Relaxed point defects in HfZrO4 (P-1)

Each is one defect in a periodic cell, named by the atoms that it adds and removes. Nearby atoms may have rearranged, and its site needn't be the most stable one. Unless it was free, the lattice is the bulk crystal's, which may come from another functional.

Hf in place of one O atom (Hf13O47Zr12, charge +6), loosely relaxed in r2SCAN:
72
Lattice="-6.0074 5.1989 -5.2187 -6.0429 -5.2098 -5.2148 -3.3508 0.0227 10.4947" pbc="T T T"
O -10.633 1.139 -8.193
O -8.5 -0.861 -7.146
Zr -10.242 -0.146 -6.584
Hf -7.426 -2.411 -6.381
O -8.914 1.619 -6.058
O -11.342 1.246 -5.261
O -6.39 -3.989 -5.202
O -11.003 -1.404 -5.212
O -6.18 1.258 -5.061
O -8.164 -1.695 -4.473
O -8.047 3.389 -4.416
Hf -9.826 2.345 -4.1
Hf -9.817 -2.82 -4.024
Zr -12.089 -0.27 -3.679
Zr -6.987 -0.223 -3.69
Zr -6.941 4.874 -3.714
O -8.674 0.857 -3.432
O -5.528 -1.639 -2.802
O -10.464 -1.37 -2.666
O -5.314 3.796 -2.638
O -10.975 1.347 -2.543
O -5.836 1.319 -2.447
Hf -3.765 -2.353 -2.106
O -12.776 -0.917 -1.792
O -7.655 -0.822 -1.755
O -7.599 4.342 -1.783
O -2.462 -0.907 -1.718
Zr -14.501 0.133 -1.546
Zr -9.414 0.19 -1.507
Zr -4.277 0.443 -1.427
Hf -6.566 2.765 -1.028
Hf -6.662 -2.317 -0.92
O -8.201 -3.501 -0.762
O -8.273 1.744 -0.783
O -3.111 1.849 -0.796
O -4.703 -1.422 -0.379
O -9.966 -1.322 -0.065
O -10.57 1.234 0.128
O -5.377 1.221 0.199
O -7.288 3.458 0.824
O -12.329 -1.66 0.861
O -7.153 -1.732 0.884
Hf -8.962 -2.877 1.148
Hf -8.961 2.381 1.117
Zr -10.963 -0.298 1.503
Zr -6.045 -0.149 1.654
O -7.781 -4.357 1.81
O -2.544 0.898 1.84
O -7.763 0.872 1.867
O -9.529 -1.39 2.52
O -4.433 -1.376 2.476
O -9.552 3.832 2.579
O -10.12 -3.877 2.731
O -10.072 1.341 2.769
O -4.903 1.329 2.79
O -6.713 -0.885 3.604
Zr -3.353 0.183 3.747
Zr -8.422 0.247 3.762
Hf -5.506 -2.461 4.09
Hf -5.551 2.815 4.176
Hf -10.396 2.764 4.301
O -7.247 -3.528 4.379
O -7.267 1.762 4.496
O -9.241 -1.239 5.07
O -4.121 -1.315 5.169
O -9.014 3.935 5.223
O -4.466 1.258 5.377
Hf -8.248 -2.767 5.878
Hf -7.95 2.402 6.4
O -6.402 -1.975 6.456
Zr -5.108 -0.19 6.779
O -6.86 0.84 7.118

Hf in place of one O atom (Hf13O47Zr12, charge -2), loosely relaxed in r2SCAN:
72
Lattice="-6.0074 5.1989 -5.2187 -6.0429 -5.2098 -5.2148 -3.3508 0.0227 10.4947" pbc="T T T"
O -8.525 -0.923 -7.033
Zr -10.263 0.204 -6.712
Hf -7.361 -2.409 -6.291
Hf -7.35 2.804 -6.27
O -9.025 1.647 -6.003
O -10.955 -1.253 -5.273
O -6.251 1.237 -5.167
O -6.201 -3.876 -5.071
O -11.414 1.271 -5.059
O -8.14 -1.672 -4.49
O -8.016 3.245 -4.303
Hf -9.846 -2.658 -4.052
Hf -9.847 2.243 -4.089
Zr -12.133 -0.205 -3.652
Zr -6.943 -0.223 -3.725
Zr -6.77 4.998 -3.624
O -8.736 0.739 -3.421
O -5.434 -1.419 -2.766
O -10.565 -1.277 -2.664
O -6.094 1.449 -2.595
O -5.194 3.783 -2.639
O -5.762 -3.837 -2.438
O -10.99 1.456 -2.441
O -7.815 -0.992 -1.855
O -2.658 -0.895 -1.702
O -12.816 -0.849 -1.715
Zr -4.563 0.197 -1.696
O -7.591 4.349 -1.735
Zr -9.379 0.205 -1.478
Zr -14.575 0.219 -1.423
Hf -6.47 2.821 -1.06
Hf -6.465 -2.28 -1
O -8.182 1.722 -0.763
O -8.213 -3.487 -0.697
O -2.968 1.661 -0.725
O -10.038 -1.294 -0.055
O -5.169 1.299 0.146
O -10.519 1.269 0.181
Hf -3.126 -0.212 0.392
O -12.356 -1.765 0.873
O -7.199 -1.835 0.892
O -7.228 3.448 0.863
Hf -8.962 -2.828 1.129
Hf -8.973 2.386 1.131
Zr -6.037 -0.2 1.382
Zr -11.159 -0.242 1.577
O -12.88 0.851 1.84
O -7.791 0.872 1.788
O -7.847 -4.354 1.876
O -2.513 1.111 1.925
O -4.225 -1.161 2.214
O -9.554 -1.359 2.544
O -9.625 3.864 2.566
O -10.154 -3.851 2.791
O -10.066 1.368 2.772
O -4.895 1.438 2.784
O -6.669 -0.876 3.442
Zr -8.444 0.214 3.724
Zr -3.352 0.28 3.766
Hf -5.643 -2.393 4.223
Hf -5.595 2.837 4.181
O -7.299 1.766 4.403
O -7.306 -3.463 4.477
O -9.111 -1.264 5.143
O -4.033 -1.28 5.106
O -9.034 3.898 5.175
O -4.533 1.265 5.4
O -6.328 -1.757 6.118
Hf -8.089 2.427 6.342
Hf -8.058 -2.825 6.399
Zr -5.212 -0.186 6.832
O -6.979 0.848 6.953

Hf in place of one O atom (Hf13O47Zr12, charge -4), relaxed in r2SCAN:
72
Lattice="-6.0074 5.1989 -5.2187 -6.0429 -5.2098 -5.2148 -3.3508 0.0227 10.4947" pbc="T T T"
O -8.433 -0.798 -6.826
Zr -10.299 0.154 -6.641
Hf -7.265 -2.436 -6.262
Hf -7.262 2.825 -6.264
O -8.97 1.728 -5.873
O -11.025 -1.436 -5.365
O -6.27 -4.035 -5.165
O -11.538 1.322 -5.145
O -6.28 1.286 -4.999
Zr -8.205 0.13 -4.555
O -8.173 3.668 -4.542
O -8.044 -1.934 -4.426
Hf -9.825 -2.861 -4.15
Hf -9.899 2.381 -4.032
Zr -11.896 -0.226 -3.721
Hf -5.809 -0.388 -3.373
O -8.321 1.671 -3.006
O -5.333 3.885 -2.746
O -10.458 -1.5 -2.649
O -5.885 -3.859 -2.514
O -11.005 1.339 -2.414
O -7.567 -0.764 -2.281
O -5.564 1.444 -2.34
O -12.744 -0.924 -1.774
O -2.384 -0.907 -1.822
O -7.653 4.301 -1.78
Zr -9.281 0.201 -1.685
Zr -14.451 0.199 -1.534
Zr -4.126 0.07 -1.277
Hf -6.426 -2.326 -1.16
Hf -6.559 2.738 -1.093
O -8.264 -3.374 -0.856
O -3.017 1.826 -0.897
O -8.063 1.508 -0.543
O -10.05 -1.279 -0.077
O -4.893 -1.363 0.024
O -5.328 1.197 0.249
O -10.487 1.291 0.221
O -7.329 -1.573 0.69
O -7.228 3.484 0.821
O -12.297 -1.791 0.978
Hf -8.921 -2.8 1.08
Hf -8.881 2.33 1.171
Zr -0.898 -0.244 1.514
Zr -11.11 -0.209 1.617
Zr -6.06 -0.239 1.61
O -7.704 -4.266 1.804
O -2.664 0.85 1.819
O -12.812 0.838 1.985
O -7.715 0.917 2.007
O -9.491 3.831 2.548
O -9.528 -1.362 2.567
O -4.481 -1.356 2.599
O -10.043 -3.864 2.738
O -10.065 1.349 2.83
O -4.972 1.294 2.84
O -6.791 -0.979 3.487
Zr -3.346 0.237 3.75
Zr -8.511 0.185 3.858
Hf -5.56 -2.422 4.242
Hf -5.556 2.799 4.206
O -7.237 -3.577 4.481
O -7.276 1.74 4.545
O -3.968 -1.28 5.163
O -9.042 3.904 5.168
O -8.871 -1.398 5.256
O -4.468 1.266 5.404
O -6.247 -1.854 6.127
Hf -8.041 -2.974 6.405
Hf -8.002 2.399 6.435
Zr -5.131 -0.267 6.774
O -6.999 0.631 6.967

Hf in place of one O atom (Hf13O47Zr12, charge +3, atomic moments summing to 0.9 μB), loosely relaxed in r2SCAN:
72
Lattice="-6.0074 5.1989 -5.2187 -6.0429 -5.2098 -5.2148 -3.3508 0.0227 10.4947" pbc="T T T"
O -11.104 -1.074 -8.266
O -8.47 -0.846 -6.975
Zr -10.255 0.208 -6.713
Hf -7.393 -2.392 -6.263
Hf -7.396 2.797 -6.293
O -9.092 1.749 -6.061
O -10.957 -1.294 -5.342
O -6.188 -4.02 -5.103
O -11.399 1.264 -5.069
O -6.268 1.257 -5.076
O -8.114 -1.757 -4.357
O -8.091 3.435 -4.406
Hf -9.858 -2.816 -4.095
Hf -4.799 -2.612 -4.078
Hf -4.731 2.281 -4.102
Hf -9.856 2.405 -4.111
Zr -12.035 -0.186 -3.663
Zr -7.01 -0.181 -3.656
O -8.705 0.891 -3.381
O -10.521 -1.352 -2.676
O -5.39 -1.223 -2.66
O -5.722 -3.745 -2.491
O -11.001 1.354 -2.446
O -5.824 1.518 -2.442
O -2.485 -0.819 -1.753
O -7.504 4.334 -1.77
O -7.679 -0.846 -1.74
O -12.789 -0.778 -1.554
Zr -9.411 0.208 -1.465
Zr -4.237 0.234 -1.456
Hf -6.474 -2.359 -1.049
Hf -6.533 2.764 -0.926
O -8.181 -3.466 -0.806
O -3.057 1.766 -0.771
O -8.238 1.742 -0.717
O -4.891 -1.277 -0.075
O -9.997 -1.304 -0.04
O -10.561 1.224 0.203
O -5.384 1.266 0.171
Hf -13.428 -0.081 0.427
O -7.209 -1.748 0.85
O -12.289 -1.736 0.878
O -7.219 3.446 0.96
Hf -8.933 -2.798 1.057
Hf -8.948 2.372 1.156
Zr -0.987 -0.225 1.519
Zr -6.027 -0.234 1.573
Zr -10.877 -0.238 1.719
O -7.795 -4.33 1.771
O -2.641 0.876 1.822
O -7.781 0.841 1.867
O -4.424 -1.361 2.537
O -9.649 3.832 2.496
O -9.455 -1.415 2.642
O -10.226 -3.772 2.683
O -4.92 1.348 2.758
O -10.036 1.353 2.822
Zr -8.746 -4.982 3.454
O -6.718 -0.882 3.535
Zr -3.342 0.205 3.745
Zr -8.414 0.23 3.812
Hf -5.572 -2.408 4.199
Hf -5.528 2.78 4.162
O -7.257 1.753 4.503
O -7.285 -3.521 4.566
O -4.023 -1.302 5.144
O -9.079 3.891 5.11
O -9.166 -1.261 5.215
O -4.477 1.265 5.324
O -6.332 -1.797 6.156
Zr -5.216 -0.202 6.729
O -6.935 0.832 7.064

Hf in place of one O atom (Hf13O47Zr12, charge +1, atomic moments summing to 0.8 μB), loosely relaxed in r2SCAN:
72
Lattice="-6.0074 5.1989 -5.2187 -6.0429 -5.2098 -5.2148 -3.3508 0.0227 10.4947" pbc="T T T"
O -8.54 -0.938 -7.028
Zr -10.259 0.168 -6.723
Hf -7.374 -2.427 -6.294
Hf -7.366 2.746 -6.321
O -9.066 1.658 -6.001
O -10.978 -1.294 -5.294
O -6.277 1.23 -5.175
O -6.254 -3.92 -5.095
O -11.417 1.259 -5.071
O -8.166 -1.704 -4.457
O -8.049 3.278 -4.355
Hf -9.891 -2.694 -4.086
Hf -9.849 2.216 -4.092
Zr -6.969 -0.238 -3.753
Zr -12.139 -0.224 -3.66
Zr -6.812 4.999 -3.615
O -8.73 0.745 -3.402
O -5.436 -1.412 -2.745
O -10.534 -1.294 -2.663
O -5.248 3.801 -2.682
O -6.045 1.445 -2.601
O -5.814 -3.865 -2.449
O -10.965 1.446 -2.431
O -12.825 -0.86 -1.75
O -7.657 -0.885 -1.761
Zr -4.492 0.239 -1.811
O -7.639 4.338 -1.76
O -2.62 -0.882 -1.668
Zr -14.566 0.21 -1.452
Zr -9.383 0.199 -1.449
Hf -6.505 -2.403 -1.07
Hf -6.508 2.831 -1.08
O -8.197 1.728 -0.763
O -8.204 -3.492 -0.735
O -3.01 1.647 -0.747
O -10.041 -1.296 -0.064
O -5.239 1.171 0.103
O -10.526 1.26 0.17
Hf -3.201 -0.219 0.341
O -7.199 -1.781 0.834
O -12.387 -1.735 0.829
O -7.241 3.45 0.848
Hf -8.968 -2.818 1.128
Hf -8.976 2.383 1.123
Zr -6.097 -0.216 1.499
Zr -11.181 -0.248 1.57
O -7.807 0.862 1.804
O -7.82 -4.319 1.863
O -12.906 0.85 1.854
O -2.553 1.08 1.899
O -4.239 -1.148 2.162
O -9.565 -1.369 2.543
O -9.637 3.857 2.538
O -4.947 1.404 2.75
O -10.139 -3.862 2.773
O -10.079 1.342 2.758
O -6.662 -0.878 3.456
Zr -8.481 0.209 3.74
Zr -3.382 0.263 3.744
Hf -5.603 2.834 4.167
Hf -5.662 -2.435 4.258
O -7.322 1.767 4.392
O -7.329 -3.48 4.491
O -4.057 -1.281 5.089
O -9.131 3.911 5.139
O -9.14 -1.284 5.152
O -4.503 1.277 5.372
O -6.349 -1.758 6.142
Hf -8.099 2.449 6.282
Hf -8.078 -2.84 6.383
Zr -5.173 -0.184 6.776
O -6.909 0.909 6.939

Hf in place of one O atom (Hf13O47Zr12, charge +5, atomic moments summing to 0.8 μB), loosely relaxed in r2SCAN:
72
Lattice="-6.0074 5.1989 -5.2187 -6.0429 -5.2098 -5.2148 -3.3508 0.0227 10.4947" pbc="T T T"
O -8.539 -0.829 -7.165
Zr -10.284 -0.067 -6.573
Hf -7.493 -2.413 -6.416
O -8.918 1.625 -6.021
O -6.417 -3.986 -5.216
O -10.989 -1.408 -5.238
O -11.335 1.193 -5.128
O -6.16 1.265 -5.071
O -8.162 -1.717 -4.496
O -8.037 3.397 -4.399
Hf -9.823 -2.855 -4.071
Hf -9.825 2.347 -4.087
Zr -12.07 -0.276 -3.658
Zr -6.993 -0.199 -3.717
Zr -6.926 4.897 -3.694
O -8.671 0.865 -3.401
O -5.411 -1.366 -2.851
O -5.19 -3.84 -2.683
O -10.459 -1.388 -2.687
O -5.278 3.848 -2.661
O -10.963 1.341 -2.479
O -5.84 1.378 -2.49
Hf -3.702 -2.311 -2.156
O -12.763 -0.908 -1.761
O -7.654 -0.904 -1.808
O -7.612 4.301 -1.793
O -2.365 -0.871 -1.684
Zr -14.497 0.151 -1.526
Zr -9.385 0.179 -1.502
Zr -4.306 0.332 -1.51
Hf -6.598 -2.387 -1.012
Hf -6.537 2.759 -1.041
O -8.146 -3.568 -0.756
O -8.221 1.701 -0.76
O -3.135 1.812 -0.837
O -4.726 -1.5 -0.367
O -9.95 -1.335 -0.088
O -10.534 1.222 0.141
O -5.376 1.169 0.173
O -7.144 -1.747 0.802
O -7.27 3.463 0.825
O -12.304 -1.67 0.857
Hf -8.919 -2.876 1.116
Hf -8.94 2.376 1.12
Zr -10.94 -0.309 1.505
Zr -6.049 -0.195 1.62
O -2.547 0.898 1.845
O -7.737 -4.314 1.866
O -7.754 0.86 1.864
O -9.525 -1.397 2.5
O -4.446 -1.375 2.481
O -9.509 3.833 2.571
O -10.103 -3.874 2.711
O -4.911 1.316 2.77
O -10.068 1.351 2.771
O -6.737 -0.921 3.587
Zr -3.362 0.17 3.729
Zr -8.417 0.257 3.754
Hf -5.542 -2.484 4.145
Hf -5.536 2.808 4.162
Hf -10.405 2.787 4.317
O -7.283 -3.542 4.505
O -7.255 1.764 4.481
O -9.274 -1.236 5.031
O -4.125 -1.328 5.173
O -8.998 3.948 5.237
O -4.435 1.25 5.36
Hf -8.367 -2.718 5.947
O -6.386 -2.052 6.432
Hf -7.94 2.409 6.4
Zr -5.075 -0.179 6.791
O -6.835 0.832 7.064

Hf in place of one O atom (Hf13O47Zr12, charge -1, atomic moments summing to 0.7 μB), loosely relaxed in r2SCAN:
72
Lattice="-6.0074 5.1989 -5.2187 -6.0429 -5.2098 -5.2148 -3.3508 0.0227 10.4947" pbc="T T T"
O -8.524 -0.924 -7.027
Zr -10.264 0.189 -6.719
Hf -7.363 -2.421 -6.294
Hf -7.369 2.798 -6.281
O -9.033 1.642 -5.991
O -10.961 -1.264 -5.276
O -6.253 1.244 -5.169
O -6.204 -3.891 -5.08
O -11.407 1.263 -5.058
O -8.137 -1.699 -4.467
O -8.022 3.251 -4.3
Hf -9.864 -2.677 -4.071
Hf -9.834 2.217 -4.076
Zr -6.95 -0.227 -3.748
Zr -12.123 -0.213 -3.649
Zr -6.789 5 -3.625
O -8.729 0.717 -3.404
O -5.43 -1.401 -2.749
O -10.543 -1.289 -2.656
O -5.201 3.786 -2.651
O -6.08 1.448 -2.587
O -5.772 -3.833 -2.437
O -10.979 1.439 -2.43
O -7.745 -0.942 -1.818
Zr -4.521 0.24 -1.754
O -12.812 -0.852 -1.731
O -2.657 -0.892 -1.69
O -7.603 4.355 -1.731
Zr -9.372 0.202 -1.461
Zr -14.561 0.221 -1.435
Hf -6.481 2.837 -1.067
Hf -6.475 -2.339 -1.033
O -8.185 1.734 -0.758
O -8.209 -3.487 -0.708
O -2.979 1.666 -0.735
O -10.034 -1.293 -0.057
O -5.189 1.26 0.13
O -10.515 1.269 0.177
Hf -3.22 -0.231 0.409
O -12.368 -1.736 0.846
O -7.185 -1.814 0.874
O -7.229 3.453 0.864
Hf -8.951 -2.818 1.134
Hf -8.971 2.39 1.138
Zr -6.043 -0.205 1.453
Zr -11.163 -0.24 1.579
O -7.794 0.874 1.796
O -7.826 -4.341 1.869
O -12.882 0.861 1.852
O -2.53 1.092 1.922
O -4.245 -1.19 2.236
O -9.552 -1.357 2.54
O -9.626 3.87 2.56
O -10.134 -3.853 2.786
O -10.07 1.369 2.774
O -4.915 1.42 2.776
O -6.669 -0.872 3.456
Zr -8.459 0.218 3.73
Zr -3.357 0.275 3.763
Hf -5.636 -2.397 4.23
Hf -5.591 2.836 4.174
O -7.302 1.769 4.405
O -7.3 -3.464 4.485
O -9.117 -1.269 5.149
O -4.034 -1.273 5.112
O -9.073 3.91 5.156
O -4.51 1.278 5.392
O -6.331 -1.745 6.127
Hf -8.093 2.449 6.321
Hf -8.058 -2.823 6.397
Zr -5.186 -0.183 6.816
O -6.925 0.903 6.96

Hf in place of one O atom (Hf13O47Zr12, charge -3, atomic moments summing to 0.8 μB), loosely relaxed in r2SCAN:
72
Lattice="-6.0074 5.1989 -5.2187 -6.0429 -5.2098 -5.2148 -3.3508 0.0227 10.4947" pbc="T T T"
O -8.406 -0.789 -6.761
Zr -10.27 0.169 -6.577
Hf -7.343 -2.507 -6.322
Hf -7.255 2.791 -6.258
O -8.904 1.652 -5.835
O -10.987 -1.418 -5.335
O -6.33 -4.058 -5.152
O -11.5 1.31 -5.166
O -6.214 1.245 -5.022
O -8.22 3.661 -4.555
O -8.119 -1.999 -4.379
Zr -7.993 -0.001 -4.404
Hf -4.79 -3.036 -4.105
Hf -9.878 2.344 -4.062
Hf -5.052 -0.275 -3.814
Zr -11.928 -0.22 -3.695
O -8.306 1.602 -3.053
O -5.325 3.895 -2.681
O -10.516 -1.516 -2.641
O -5.909 -3.842 -2.519
O -5.53 1.34 -2.375
O -11.024 1.362 -2.438
O -7.642 -0.907 -2.007
O -2.426 -0.979 -1.845
O -12.745 -0.894 -1.765
O -7.673 4.247 -1.779
Zr -9.273 0.177 -1.663
Zr -14.446 0.176 -1.51
Hf -6.514 -2.334 -1.188
Zr -4.09 0.112 -1.242
Hf -6.495 2.69 -1.099
O -8.222 -3.465 -0.818
O -3.062 1.8 -0.827
O -8.111 1.59 -0.586
O -4.957 -1.351 -0.067
O -10.028 -1.256 -0.075
O -5.412 1.236 0.235
O -10.549 1.344 0.237
O -7.305 -1.643 0.728
O -7.221 3.505 0.811
O -12.314 -1.646 0.93
Hf -8.928 -2.807 1.089
Hf -3.843 2.318 1.136
Hf -8.861 2.353 1.158
Zr -0.946 -0.284 1.544
Zr -6.054 -0.265 1.586
Zr -11.107 -0.16 1.598
O -7.707 -4.264 1.842
O -2.682 0.814 1.843
O -7.684 0.925 1.949
O -12.836 0.904 2.029
O -9.614 -1.394 2.517
O -4.473 -1.375 2.568
O -9.475 3.842 2.56
O -10.033 -3.898 2.76
O -4.961 1.27 2.839
O -10.053 1.372 2.814
O -6.802 -1.009 3.43
Zr -8.477 0.178 3.782
Zr -3.356 0.191 3.757
Hf -5.588 -2.437 4.214
Hf -5.549 2.809 4.214
O -7.252 -3.573 4.544
O -7.265 1.814 4.516
O -9.162 -1.437 5.101
O -4.062 -1.303 5.183
O -9.09 3.914 5.197
O -4.444 1.269 5.396
O -6.567 -1.572 6.089
Hf -7.973 2.486 6.426
Zr -5.095 -0.246 6.808
O -6.676 0.996 7.1

Zr in place of one O atom (Hf12O47Zr13, charge +2), loosely relaxed in r2SCAN:
72
Lattice="-6.0074 5.1989 -5.2187 -6.0429 -5.2098 -5.2148 -3.3508 0.0227 10.4947" pbc="T T T"
O -8.531 -0.922 -7.025
Zr -10.234 0.178 -6.704
Hf -7.374 -2.424 -6.317
Hf -7.333 2.72 -6.335
O -9.061 1.689 -6.001
O -10.977 -1.287 -5.287
O -6.278 1.219 -5.171
O -6.332 -3.974 -5.089
O -11.401 1.28 -5.068
O -8.176 -1.705 -4.472
O -8.007 3.311 -4.38
Hf -9.895 -2.683 -4.078
Hf -9.839 2.237 -4.088
Zr -6.988 -0.248 -3.758
Zr -12.135 -0.209 -3.657
Zr -6.775 4.987 -3.545
O -8.717 0.777 -3.401
O -5.446 -1.416 -2.749
O -10.529 -1.287 -2.664
O -5.256 3.805 -2.668
O -6.014 1.432 -2.582
O -5.812 -3.878 -2.441
O -10.965 1.461 -2.433
O -7.669 -0.89 -1.774
Zr -4.507 0.226 -1.8
O -7.646 4.329 -1.754
O -12.82 -0.851 -1.746
O -2.574 -0.862 -1.674
Zr -14.569 0.197 -1.46
Zr -9.39 0.205 -1.45
Hf -6.526 -2.411 -1.073
Hf -6.509 2.829 -1.057
O -8.191 1.724 -0.759
O -3.043 1.671 -0.797
O -8.206 -3.496 -0.735
O -10.042 -1.295 -0.065
O -5.247 1.17 0.122
O -10.53 1.261 0.167
Zr -3.143 -0.188 0.288
O -12.383 -1.752 0.842
O -7.182 -1.773 0.826
O -7.236 3.452 0.853
Hf -8.968 -2.815 1.127
Hf -8.971 2.381 1.118
Zr -6.114 -0.202 1.517
Zr -11.18 -0.248 1.563
O -7.808 0.861 1.815
O -7.819 -4.315 1.861
O -12.918 0.841 1.854
O -2.529 1.098 1.911
O -4.234 -1.121 2.137
O -9.563 -1.372 2.544
O -9.635 3.846 2.526
O -4.949 1.411 2.747
O -10.14 -3.866 2.76
O -10.074 1.327 2.754
O -6.658 -0.879 3.462
Zr -8.479 0.194 3.748
Zr -3.399 0.266 3.739
Hf -5.607 2.839 4.167
Hf -5.677 -2.449 4.27
O -7.328 1.769 4.395
O -7.366 -3.48 4.498
O -4.069 -1.285 5.079
O -9.135 3.913 5.15
O -9.15 -1.306 5.151
O -4.502 1.277 5.368
O -6.36 -1.776 6.156
Hf -8.087 2.434 6.282
Hf -8.092 -2.848 6.376
Zr -5.168 -0.191 6.758
O -6.938 0.861 6.933

Zr in place of one O atom (Hf12O47Zr13, charge +4), loosely relaxed in r2SCAN:
72
Lattice="-6.0074 5.1989 -5.2187 -6.0429 -5.2098 -5.2148 -3.3508 0.0227 10.4947" pbc="T T T"
O -8.591 -0.863 -7.035
Zr -10.355 0.059 -6.685
Hf -7.446 -2.362 -6.371
O -8.987 1.653 -5.979
O -10.977 -1.341 -5.264
O -6.427 -4.024 -5.231
O -11.373 1.235 -5.089
O -6.197 1.267 -5.058
O -8.11 -1.746 -4.4
O -8.078 3.428 -4.4
Hf -9.848 -2.79 -4.051
Hf -9.837 2.353 -4.092
Zr -12.074 -0.234 -3.661
Zr -6.976 -0.21 -3.699
O -8.645 0.887 -3.389
O -10.452 -1.335 -2.667
O -5.347 3.87 -2.683
O -5.739 -3.708 -2.513
O -10.942 1.363 -2.456
O -5.832 1.374 -2.458
Zr -3.62 -2.313 -2.295
O -12.791 -0.877 -1.768
O -7.541 -0.858 -1.791
O -7.653 4.344 -1.765
O -2.438 -0.83 -1.737
Zr -14.529 0.17 -1.572
Zr -9.371 0.21 -1.467
Zr -4.299 0.435 -1.435
Hf -6.584 -2.444 -1.023
Hf -6.542 2.818 -1.028
O -8.254 -3.46 -0.765
O -3.105 1.838 -0.78
O -8.21 1.726 -0.74
O -4.735 -1.456 -0.481
O -10.008 -1.25 -0.056
O -5.392 1.235 0.188
O -10.536 1.307 0.16
O -7.256 3.476 0.842
O -12.338 -1.68 0.876
O -7.149 -1.741 0.854
Hf -8.961 -2.772 1.139
Hf -8.957 2.406 1.137
Zr -0.974 -0.255 1.541
Zr -11.15 -0.172 1.566
Zr -6.096 -0.162 1.619
O -7.794 -4.318 1.801
O -2.636 0.889 1.824
O -7.786 0.897 1.883
O -12.876 1.051 1.92
O -4.478 -1.341 2.451
O -9.596 -1.306 2.553
O -9.568 3.877 2.558
O -10.111 -3.801 2.716
O -10.072 1.401 2.812
O -4.951 1.381 2.777
O -6.742 -0.857 3.546
Zr -3.396 0.233 3.731
Zr -8.456 0.242 3.777
Hf -5.553 -2.409 4.145
Hf -5.564 2.853 4.185
Hf -10.442 2.788 4.342
O -7.306 -3.482 4.395
O -7.284 1.775 4.5
O -9.196 -1.28 5.145
O -4.086 -1.262 5.143
O -9.036 3.953 5.218
O -4.486 1.322 5.363
Hf -8.309 -2.897 5.996
O -6.415 -1.741 6.243
Hf -7.966 2.434 6.404
Zr -5.103 -0.108 6.742
O -6.844 0.917 7.139

Zr in place of one O atom (Hf12O47Zr13, charge +6), loosely relaxed in r2SCAN:
72
Lattice="-6.0074 5.1989 -5.2187 -6.0429 -5.2098 -5.2148 -3.3508 0.0227 10.4947" pbc="T T T"
O -10.528 1.09 -8.255
O -8.491 -0.866 -7.137
Zr -10.235 -0.158 -6.591
Hf -7.415 -2.409 -6.373
O -8.9 1.608 -6.036
O -11.336 1.268 -5.309
O -6.388 -3.991 -5.197
O -11.006 -1.396 -5.205
O -6.179 1.253 -5.056
O -8.167 -1.69 -4.467
O -8.048 3.388 -4.413
Hf -9.826 2.345 -4.101
Hf -9.818 -2.815 -4.019
Zr -12.096 -0.272 -3.677
Zr -6.989 -0.229 -3.683
Zr -6.947 4.871 -3.714
O -8.675 0.858 -3.428
O -5.579 -1.723 -2.802
O -10.465 -1.368 -2.66
O -10.981 1.349 -2.557
O -5.321 3.789 -2.634
O -5.83 1.307 -2.44
Zr -3.767 -2.367 -2.095
O -12.779 -0.918 -1.798
O -7.597 4.348 -1.779
O -2.449 -0.905 -1.712
O -7.652 -0.802 -1.74
Zr -14.507 0.132 -1.548
Zr -9.419 0.193 -1.507
Zr -4.259 0.453 -1.413
Hf -6.567 2.764 -1.026
Hf -6.672 -2.315 -0.913
O -8.217 -3.488 -0.766
O -8.281 1.753 -0.786
O -3.107 1.862 -0.789
O -4.716 -1.39 -0.359
O -9.972 -1.316 -0.059
O -10.579 1.237 0.125
O -5.378 1.237 0.201
O -7.288 3.453 0.827
O -12.333 -1.665 0.864
O -7.158 -1.736 0.9
Hf -8.963 2.38 1.117
Hf -8.969 -2.871 1.153
Zr -10.977 -0.295 1.506
Zr -6.042 -0.149 1.645
O -7.79 -4.366 1.797
O -2.55 0.896 1.837
O -7.764 0.87 1.863
O -9.531 -1.384 2.524
O -4.43 -1.375 2.477
O -9.552 3.831 2.579
O -10.118 -3.874 2.734
O -10.078 1.344 2.767
O -4.905 1.332 2.791
O -6.709 -0.876 3.599
Zr -3.354 0.184 3.747
Zr -8.423 0.243 3.76
Hf -5.503 -2.451 4.082
Hf -5.553 2.813 4.18
Hf -10.388 2.76 4.305
O -7.247 -3.522 4.35
O -7.271 1.762 4.497
O -9.233 -1.241 5.078
O -4.116 -1.313 5.169
O -9.012 3.934 5.225
O -4.471 1.26 5.378
Hf -8.23 -2.779 5.868
O -6.409 -1.938 6.427
Hf -7.952 2.396 6.403
Zr -5.108 -0.189 6.777
O -6.859 0.838 7.127
